Relaxed structures: Cmcm ZrSi(010) on I41/amd NbBO4(110)

5 cells of ZrSi(010) on 3 of NbBO4(110), with [101] along [001]; the film is strained by +3.2% and −0.7% in the plane and −0.3% along its normal. The learned potential PET-MAD placed the film on the substrate, for up to three pairs of terminations. DFT then relaxed up to 6 Å on each side of the interface, with the rest of the substrate held and the rest of the film rigid, and the same atoms of each slab alone.

The interface (24 B, 24 Nb, 96 O, 30 Si and 30 Zr atoms), relaxed in r2SCAN+rVV10:
204
Lattice="2.9009 4.6517 0 -12.6395 4.6517 0 0 0 44.8" pbc="T T F"
O -1.28 1.044 6.584
O -6.161 3.604 6.574
O -0.981 3.604 6.574
O -8.74 5.696 6.584
O -3.56 5.696 6.584
O -8.44 8.256 6.574
B -1.139 2.324 7.328
B -8.599 6.976 7.328
B -3.419 6.976 7.328
Nb -10.05 4.652 7.552
Nb -4.87 4.652 7.552
Nb 0.31 4.652 7.552
O -2.377 2.059 8.19
O -5.095 2.601 8.207
O 0.086 2.601 8.207
O -9.836 6.711 8.19
O -4.656 6.711 8.19
O -7.374 7.253 8.207
O -8.654 4.284 8.914
O -3.474 4.284 8.914
O 1.706 4.284 8.914
O -11.449 5.024 8.907
O -6.269 5.024 8.907
O -1.089 5.024 8.907
B -0.001 0.001 9.7
Nb -3.73 2.327 9.665
Nb 1.45 2.327 9.665
B -7.46 4.652 9.7
B -2.28 4.653 9.7
Nb -6.01 6.979 9.665
O -0.151 1.22 10.472
O -7.304 3.431 10.467
O -2.124 3.431 10.467
O -7.61 5.872 10.472
O -2.43 5.872 10.472
O -9.583 8.082 10.467
O -2.746 1.226 11.084
O -4.712 3.427 11.084
O 0.468 3.427 11.084
O -10.206 5.878 11.084
O -5.025 5.878 11.084
O -6.991 8.079 11.084
Nb -6.32 2.326 11.869
Nb -1.14 2.326 11.869
B -10.05 4.652 11.869
B -4.869 4.652 11.869
B 0.311 4.652 11.869
Nb -8.599 6.978 11.869
O -11.223 4.254 12.655
O -6.043 4.254 12.655
O -0.863 4.254 12.655
O -8.876 5.049 12.655
O -3.696 5.049 12.655
O 1.485 5.049 12.655
O -4.904 1.928 13.281
O 0.277 1.928 13.281
O -2.556 2.723 13.281
O -7.183 6.58 13.281
O -10.015 7.375 13.281
O -4.835 7.375 13.281
Nb 0 0 14.067
B -3.73 2.326 14.067
B 1.45 2.326 14.067
Nb -7.459 4.652 14.067
Nb -2.279 4.652 14.067
B -6.009 6.978 14.067
O -9.069 3.555 14.852
O -3.889 3.555 14.852
O 1.291 3.555 14.852
O -11.03 5.749 14.852
O -5.849 5.749 14.852
O -0.669 5.749 14.852
O -0.98 1.097 15.479
O -6.479 3.555 15.479
O -1.299 3.555 15.479
O -8.44 5.749 15.479
O -3.259 5.749 15.479
O -8.758 8.207 15.479
B -6.32 2.326 16.264
B -1.14 2.326 16.264
Nb -10.05 4.652 16.264
Nb -4.869 4.652 16.264
Nb 0.311 4.652 16.264
B -8.599 6.978 16.264
O -2.313 1.928 17.05
O -5.146 2.723 17.05
O 0.034 2.723 17.05
O -9.773 6.58 17.05
O -4.593 6.58 17.05
O -7.425 7.375 17.05
O -8.633 4.254 17.676
O -3.453 4.254 17.676
O 1.727 4.254 17.676
O -11.466 5.049 17.676
O -6.286 5.049 17.676
O -1.106 5.049 17.676
B 0 0 18.462
Nb -3.73 2.326 18.462
Nb 1.45 2.326 18.462
B -7.459 4.652 18.462
B -2.279 4.652 18.462
Nb -6.009 6.978 18.462
O -0.158 1.223 19.242
O -2.123 3.428 19.248
O -7.62 5.885 19.234
O -2.445 5.886 19.248
O -9.576 8.079 19.238
O -7.31 3.432 19.274
O -2.746 1.216 19.872
O -4.729 3.428 19.907
O 0.488 3.429 19.869
O -10.216 5.89 19.871
O -5.059 5.893 19.941
O -6.993 8.084 19.859
Nb -1.123 2.318 20.643
B -10.049 4.659 20.64
Nb -8.603 6.996 20.634
B -4.88 4.646 20.708
B 0.331 4.649 20.671
Nb -3.419 6.965 20.694
O -11.202 4.256 21.431
O -8.87 5.051 21.41
O -0.825 4.228 21.47
O -3.701 5.05 21.468
O 1.49 5.058 21.47
O -6.005 4.229 21.563
O -4.902 1.881 22.103
O 0.294 2.004 22.083
O -2.529 2.632 22.062
O -7.177 6.572 22.064
O -9.972 7.393 22.089
O -4.807 7.327 22.277
B -3.719 2.3 22.824
Nb -2.278 4.559 22.833
Nb -12.578 4.721 22.849
B -11.141 6.975 22.835
Nb -7.523 4.681 22.86
B -6.098 7.07 22.862
O -9.305 3.691 23.505
O -3.823 3.507 23.611
O -11.02 5.765 23.62
O 1.454 3.537 23.791
O -0.734 5.723 23.765
O -6.123 5.985 23.948
Si -1.077 2.271 25.04
Si -9.108 4.273 25.123
Si -1.97 5.896 25.141
Si -9.848 7.956 25.141
Si -5.645 4.79 25.163
Zr 0.388 4.598 25.52
Zr -3.294 3.651 25.711
Zr -11.476 5.575 25.721
Zr -7.72 6.447 25.72
Zr -7.026 2.64 25.769
Zr -1.075 2.28 27.818
Zr -9.257 4.106 27.797
Zr -5.574 5.059 27.816
Zr -1.863 5.995 27.796
Zr -10.04 7.874 27.795
Si 0.373 4.605 28.401
Si -7.009 2.732 28.469
Si -3.316 3.669 28.467
Si -11.477 5.534 28.474
Si -7.82 6.445 28.458
Si -2.928 1.805 30.009
Si 0.761 2.735 30.009
Si -7.403 4.596 30.009
Si -3.715 5.526 30.009
Si -8.191 8.317 30.009
Zr -0.689 0.409 30.67
Zr -5.165 3.2 30.67
Zr -1.477 4.131 30.67
Zr -9.641 5.991 30.67
Zr -5.952 6.922 30.67
Zr -2.928 1.805 32.755
Zr 0.76 2.735 32.755
Zr -7.404 4.596 32.755
Zr -3.716 5.526 32.755
Zr -8.191 8.317 32.755
Si -0.69 0.409 33.417
Si -5.166 3.2 33.417
Si -1.477 4.13 33.417
Si -9.641 5.991 33.417
Si -5.953 6.921 33.417
Si -1.082 2.271 34.976
Si -9.246 4.132 34.976
Si -5.558 5.062 34.976
Si -1.869 5.993 34.976
Si -10.033 7.854 34.976
Zr -7.01 2.733 35.562
Zr -3.322 3.663 35.562
Zr 0.366 4.594 35.562
Zr -11.486 5.524 35.562
Zr -7.797 6.454 35.562
Zr -1.087 2.262 37.758
Zr -9.251 4.123 37.758
Zr -5.563 5.053 37.758
Zr -1.874 5.983 37.758
Zr -10.038 7.844 37.758
Si -7.013 2.727 38.256
Si -3.325 3.657 38.256
Si 0.364 4.587 38.256
Si -11.489 5.518 38.256
Si -7.8 6.448 38.256

The strained slab of Cmcm ZrSi(010) alone (30 Si and 30 Zr atoms), relaxed in r2SCAN+rVV10:
60
Lattice="2.9009 4.6517 0 -12.6395 4.6517 0 0 0 26.88" pbc="T T F"
Si -1.057 2.289 6.835
Si -9.221 4.15 6.835
Si -5.532 5.08 6.835
Si -1.844 6.011 6.835
Si -10.008 7.872 6.835
Zr -6.983 2.755 7.369
Zr -3.295 3.685 7.369
Zr 0.394 4.616 7.369
Zr -11.458 5.546 7.369
Zr -7.77 6.476 7.369
Zr -1.056 2.291 9.568
Zr -9.22 4.151 9.568
Zr -5.532 5.082 9.568
Zr -1.844 6.012 9.568
Zr -10.008 7.872 9.568
Si -6.982 2.756 10.144
Si -3.294 3.686 10.145
Si 0.394 4.616 10.145
Si -11.458 5.547 10.145
Si -7.77 6.477 10.144
Si -2.901 1.825 11.734
Si 0.787 2.756 11.734
Si -7.376 4.617 11.734
Si -3.688 5.547 11.734
Si -8.164 8.338 11.734
Zr -0.662 0.43 12.395
Zr -5.138 3.221 12.395
Zr -1.45 4.152 12.395
Zr -9.614 6.012 12.395
Zr -5.925 6.943 12.395
Zr -2.901 1.826 14.479
Zr 0.787 2.756 14.479
Zr -7.377 4.617 14.479
Zr -3.689 5.547 14.479
Zr -8.165 8.338 14.479
Si -0.663 0.43 15.142
Si -5.139 3.221 15.142
Si -1.451 4.151 15.142
Si -9.614 6.012 15.142
Si -5.926 6.942 15.142
Si -1.055 2.292 16.701
Si -9.219 4.153 16.701
Si -5.531 5.083 16.701
Si -1.842 6.014 16.701
Si -10.006 7.874 16.701
Zr -6.983 2.754 17.287
Zr -3.295 3.684 17.287
Zr 0.393 4.615 17.287
Zr -11.459 5.545 17.287
Zr -7.771 6.475 17.287
Zr -1.06 2.283 19.483
Zr -9.224 4.144 19.483
Zr -5.536 5.074 19.483
Zr -1.847 6.004 19.483
Zr -10.011 7.865 19.483
Si -6.986 2.748 19.98
Si -3.298 3.678 19.98
Si 0.391 4.608 19.98
Si -11.462 5.538 19.98
Si -7.773 6.469 19.98
